Relaxed structures from a DFT study of Sc substituting for Al at the coincidence interface of Al3Sc(111) with Si-terminated 3C-SiC(111)

They can include metastable forms and reference structures, such as a clean host or a free molecule. Learned potentials proposed many of the starting structures, and made any amorphous part.

A slab (Al71C52Sc25Si52, net moment 9.9 μB), relaxed in r2SCAN with the first 42 atoms held:
200
Lattice="11.5584 0 0 -5.7792 10.0099 0 0 0 35.03" pbc="T T F"
Si 0.038 0.011 13.966
Si 3.166 0.738 13.956
Si 6.247 1.494 13.966
Si 9.35 2.297 14.007
Si 0.934 3.042 13.97
Si 4.047 3.822 13.999
Si 7.133 4.646 13.97
Si -1.353 5.386 13.966
Si 1.764 6.127 13.999
Si 4.901 6.952 13.999
Si -3.546 7.731 13.956
Si -0.467 8.432 13.956
Si 2.645 9.213 13.97
C 1.39 1.29 14.541
C 4.519 2.018 14.539
C -3.136 5.917 14.541
C -0.034 6.62 14.539
C 6.227 8.263 14.539
C -2.209 8.97 14.476
C 0.899 9.693 14.541
C 9.83 0.523 14.655
C 7.574 2.768 14.655
C -0.912 3.6 14.655
C 2.263 4.312 14.652
C 5.369 5.163 14.652
C 3.079 7.427 14.652
Al 4.756 1.57 16.538
Al -0.542 6.639 16.538
Al 6.497 8.692 16.538
Al 1.865 1.313 16.568
Al 10.68 1.352 16.554
Al 7.867 1.618 16.554
Al -2.055 3.921 16.554
Sc 6.381 3.928 16.563
Sc 0.688 4.052 16.563
Al -3.393 6.317 16.568
Sc 3.642 8.921 16.563
Al 0.681 9.271 16.568
Al 3.391 4.073 16.657
Al 5.011 6.259 16.657
Al 2.309 6.569 16.657
Sc -2.209 8.97 16.673
Sc 5.346 5.118 4.674
Si 3.984 3.811 6.44
Si 7.161 4.592 6.439
Si 4.896 6.953 6.439
Si 3.126 0.754 6.499
Si 6.233 1.536 6.508
Si 9.349 2.291 6.505
Si 0.898 3.075 6.504
Si -1.317 5.382 6.502
Si 1.806 6.147 6.508
Si -3.551 7.675 6.505
Si -0.428 8.457 6.494
Si 2.681 9.227 6.503
Si -5.757 9.999 6.504
C 9.8 0.498 7.08
C 1.348 1.278 7.078
C 4.451 2.03 7.084
C 7.579 2.8 7.087
C -0.88 3.582 7.08
C 2.225 4.349 7.089
C 5.347 5.118 7.088
C -3.089 5.886 7.085
C 0.023 6.662 7.072
C 3.124 7.441 7.088
C 6.24 8.21 7.085
C -2.212 8.963 7.066
C 0.902 9.745 7.073
Si 9.799 0.5 8.984
Si 1.349 1.276 8.983
Si 4.458 2.04 8.979
Si 7.569 2.807 8.981
Si -0.879 3.585 8.984
Si 2.236 4.355 8.984
Si 5.346 5.117 8.951
Si -3.103 5.886 8.98
Si 0.016 6.662 8.981
Si 3.132 7.43 8.984
Si 6.24 8.199 8.979
Si -2.209 8.968 8.974
Si 0.906 9.739 8.982
C 4.907 0.24 9.571
C 8.024 1.01 9.584
C -0.432 1.792 9.583
C 2.68 2.563 9.585
C 5.79 3.32 9.581
C 8.899 4.088 9.584
C 0.455 4.869 9.586
C 3.572 5.634 9.588
C 6.675 6.397 9.58
C -1.766 7.171 9.571
C 1.356 7.942 9.584
C 4.466 8.714 9.586
C -3.986 9.489 9.572
Si 4.91 0.234 11.465
Si 8.024 1.012 11.478
Si -0.434 1.792 11.478
Si 2.688 2.558 11.481
Si 5.793 3.311 11.475
Si 8.899 4.087 11.478
Si 0.446 4.871 11.481
Si 3.572 5.633 11.485
Si 6.676 6.406 11.475
Si -1.774 7.174 11.465
Si 1.347 7.937 11.48
Si 4.472 8.72 11.481
Si -3.981 9.493 11.466
C 0.018 0.01 12.07
C 3.135 0.768 12.055
C 6.256 1.513 12.07
C 9.35 2.297 12.103
C 0.894 3.084 12.084
C 4.023 3.842 12.098
C 7.117 4.591 12.084
C -1.341 5.368 12.071
C 1.793 6.138 12.098
C 4.897 6.921 12.098
C -3.556 7.689 12.054
C -0.426 8.444 12.056
C 2.701 9.226 12.085
Al 0.628 2.307 18.892
Sc 3.476 2.3 18.895
Al 6.431 2.309 18.887
Sc 9.351 2.297 18.925
Al 7.924 4.747 18.894
Al -0.739 4.821 18.886
Sc 6.507 7.219 18.893
Sc 0.732 7.383 18.9
Al 2.162 9.849 18.892
Al 5.023 9.772 18.885
Al -0.784 9.854 18.95
Al 2.08 4.806 18.96
Al 5.037 4.755 18.961
Al -2.154 7.299 18.95
Al 3.602 7.342 18.96
Al -3.681 9.761 18.95
Sc 0.667 0.624 21.246
Al 3.559 0.628 21.291
Sc 6.466 0.643 21.252
Al 9.353 0.623 21.282
Al -0.759 3.138 21.282
Al 2.105 3.137 21.275
Al 5.007 3.128 21.284
Al 7.899 3.134 21.281
Sc -2.193 5.626 21.252
Sc 3.568 5.637 21.268
Al 6.47 5.613 21.275
Al 0.683 5.652 21.294
Al -3.642 8.125 21.291
Al 5.026 8.13 21.284
Al -0.756 8.151 21.298
Al 2.138 8.154 21.285
Al -0.77 1.465 23.643
Al 2.119 1.465 23.635
Al 5.027 1.459 23.648
Al 7.904 1.468 23.642
Al -2.204 3.967 23.641
Al 3.573 3.959 23.626
Al -3.635 6.463 23.649
Al 5.026 6.47 23.625
Al -5.102 8.971 23.633
Sc 0.68 3.969 23.652
Sc 6.466 3.966 23.653
Al -0.757 6.475 23.66
Al 2.126 6.474 23.66
Sc -2.209 8.975 23.662
Al 0.681 8.973 23.66
Sc 3.568 8.974 23.652
Sc 3.571 2.301 25.945
Sc 6.461 7.305 25.943
Sc 9.348 2.303 25.977
Al 2.124 4.776 26.035
Al 5.05 4.784 26.03
Al 3.593 7.321 26.034
Al -3.657 9.811 26.029
Al 4.98 9.787 26.047
Al 0.681 2.344 26.05
Al 6.462 2.322 26.06
Al -0.75 4.803 26.052
Al 7.887 4.791 26.062
Al -2.214 7.337 26.059
Sc 0.683 7.305 26.058
Al -0.793 9.8 26.059
Al 2.133 9.796 26.052
Sc 0.674 0.638 28.331
Sc 3.627 5.606 28.331
Sc 6.459 0.591 28.364
Al 0.765 5.453 28.426
Sc -2.172 5.661 28.364
Al 2.33 8.162 28.424
Al 9.357 0.635 28.511
Al 3.529 0.674 28.46
Al -0.761 3.128 28.509
Al 2.142 3.111 28.494
Al 5.081 3.123 28.476
Al 7.904 3.138 28.517
Al 6.507 5.592 28.481
Al 5.046 8.139 28.492
Al -3.71 8.156 28.46

A slab (Al71C52Sc25Si52, net moment 14 μB), relaxed in r2SCAN with the first 42 atoms held:
200
Lattice="11.5584 0 0 -5.7792 10.0099 0 0 0 35.03" pbc="T T F"
Si 0.038 0.011 13.966
Si 3.166 0.738 13.956
Si 6.247 1.494 13.966
Si 9.35 2.297 14.007
Si 0.934 3.042 13.97
Si 4.047 3.822 13.999
Si 7.133 4.646 13.97
Si -1.353 5.386 13.966
Si 1.764 6.127 13.999
Si 4.901 6.952 13.999
Si -3.546 7.731 13.956
Si -0.467 8.432 13.956
Si 2.645 9.213 13.97
C 1.39 1.29 14.541
C 4.519 2.018 14.539
C -3.136 5.917 14.541
C -0.034 6.62 14.539
C 6.227 8.263 14.539
C -2.209 8.97 14.476
C 0.899 9.693 14.541
C 9.83 0.523 14.655
C 7.574 2.768 14.655
C -0.912 3.6 14.655
C 2.263 4.312 14.652
C 5.369 5.163 14.652
C 3.079 7.427 14.652
Al 4.756 1.57 16.538
Al -0.542 6.639 16.538
Al 6.497 8.692 16.538
Al 1.865 1.313 16.568
Al 10.68 1.352 16.554
Al 7.867 1.618 16.554
Al -2.055 3.921 16.554
Sc 6.381 3.928 16.563
Sc 0.688 4.052 16.563
Al -3.393 6.317 16.568
Sc 3.642 8.921 16.563
Al 0.681 9.271 16.568
Al 3.391 4.073 16.657
Al 5.011 6.259 16.657
Al 2.309 6.569 16.657
Sc -2.209 8.97 16.673
Si 3.125 0.759 6.491
Si 6.237 1.525 6.494
Si 9.35 2.297 6.495
Si 0.902 3.071 6.495
Si 4.013 3.837 6.494
Si 7.124 4.604 6.495
Si -1.321 5.378 6.494
Si 1.794 6.149 6.494
Si 4.905 6.915 6.494
Si -3.543 7.685 6.491
Si -0.428 8.457 6.491
Si 2.685 9.226 6.495
Si -5.763 9.998 6.494
C 9.798 0.501 7.078
C 1.348 1.275 7.076
C 4.458 2.041 7.075
C 7.57 2.808 7.078
C -0.877 3.583 7.078
C 2.236 4.353 7.08
C 5.347 5.118 7.08
C -3.101 5.888 7.076
C 0.015 6.662 7.075
C 3.129 7.429 7.08
C 6.239 8.199 7.075
C -2.208 8.97 7.069
C 0.907 9.739 7.076
Si 9.799 0.501 8.98
Si 1.348 1.276 8.979
Si 4.459 2.039 8.978
Si 7.57 2.806 8.98
Si -0.878 3.584 8.98
Si 2.235 4.355 8.982
Si 5.346 5.117 8.982
Si -3.102 5.888 8.979
Si 0.014 6.662 8.978
Si 3.131 7.429 8.982
Si 6.24 8.2 8.978
Si -2.209 8.97 8.971
Si 0.908 9.738 8.979
C 4.908 0.242 9.569
C 8.024 1.011 9.582
C -0.432 1.792 9.581
C 2.68 2.562 9.582
C 5.791 3.319 9.583
C 8.899 4.088 9.581
C 0.456 4.868 9.583
C 3.571 5.633 9.59
C 6.676 6.398 9.582
C -1.768 7.171 9.569
C 1.356 7.94 9.582
C 4.465 8.714 9.583
C -3.987 9.488 9.569
Si 4.91 0.235 11.464
Si 8.025 1.013 11.477
Si -0.433 1.792 11.477
Si 2.688 2.557 11.479
Si 5.794 3.31 11.48
Si 8.9 4.087 11.477
Si 0.447 4.87 11.48
Si 3.571 5.634 11.489
Si 6.677 6.407 11.479
Si -1.775 7.173 11.464
Si 1.348 7.937 11.479
Si 4.472 8.721 11.48
Si -3.982 9.493 11.464
C 0.017 0.01 12.069
C 3.135 0.768 12.053
C 6.256 1.513 12.069
C 9.35 2.297 12.101
C 0.894 3.084 12.083
C 4.023 3.842 12.098
C 7.117 4.591 12.083
C -1.341 5.368 12.069
C 1.793 6.138 12.098
C 4.897 6.921 12.098
C -3.556 7.689 12.053
C -0.426 8.444 12.053
C 2.701 9.227 12.083
Al 0.628 2.307 18.892
Sc 3.477 2.301 18.896
Al 6.43 2.31 18.889
Sc 9.351 2.297 18.923
Al 7.925 4.748 18.896
Al -0.739 4.822 18.886
Sc 6.507 7.218 18.893
Sc 0.73 7.384 18.899
Al 2.161 9.849 18.892
Al 5.023 9.772 18.886
Al 2.079 4.807 18.961
Al 5.036 4.755 18.961
Al -2.154 7.3 18.953
Al 3.601 7.342 18.96
Al -3.68 9.759 18.95
Al -0.786 9.852 18.953
Sc 0.669 0.624 21.246
Al 3.559 0.623 21.293
Sc 6.464 0.642 21.255
Al 9.354 0.621 21.277
Al -0.756 3.14 21.278
Al 2.108 3.134 21.277
Al 5.006 3.127 21.286
Al 7.901 3.134 21.277
Sc -2.191 5.628 21.255
Sc 3.57 5.637 21.27
Al 6.471 5.615 21.277
Al 0.685 5.652 21.294
Al -3.638 8.127 21.294
Al -0.754 8.15 21.303
Al 5.031 8.129 21.286
Al 2.139 8.153 21.285
Al -0.764 1.463 23.635
Al 2.125 1.458 23.64
Al 5.019 1.462 23.646
Al 7.909 1.469 23.629
Al -2.203 3.963 23.629
Sc 0.684 3.963 23.648
Al 3.57 3.964 23.635
Sc 6.463 3.968 23.649
Al -3.642 6.469 23.646
Al 5.021 6.471 23.635
Al -5.093 8.971 23.639
Sc 3.575 8.975 23.649
Al -0.757 6.47 23.67
Al 2.124 6.475 23.652
Sc -2.201 8.97 23.682
Al 0.684 8.976 23.67
Al 0.685 2.319 26.041
Sc 3.571 2.304 25.956
Al 6.458 2.329 26.034
Sc 9.346 2.304 25.954
Al -0.74 4.778 26.037
Al 2.106 4.773 26.049
Al 5.031 4.795 26.038
Al 7.88 4.791 26.035
Sc 0.699 7.298 26.03
Sc 6.459 7.304 25.957
Al 2.161 9.801 26.041
Al 5.004 9.797 26.038
Al -2.196 7.343 26.119
Al 3.587 7.341 26.05
Al -3.625 9.792 26.052
Al -0.787 9.783 26.118
Sc 0.714 0.614 28.336
Sc 6.505 0.685 28.347
Sc -2.23 5.574 28.346
Sc 3.556 5.647 28.34
Al 3.606 0.696 28.499
Al 9.411 0.651 28.481
Al -0.749 3.074 28.479
Al 2.117 3.13 28.486
Al 7.889 3.147 28.463
Al 5.05 3.189 28.455
Al 0.658 5.479 28.48
Al 6.433 5.585 28.46
Al -3.691 8.08 28.498
Al 2.253 8.242 28.48
Al 5.018 8.152 28.486
Sc -0.736 8.126 28.848
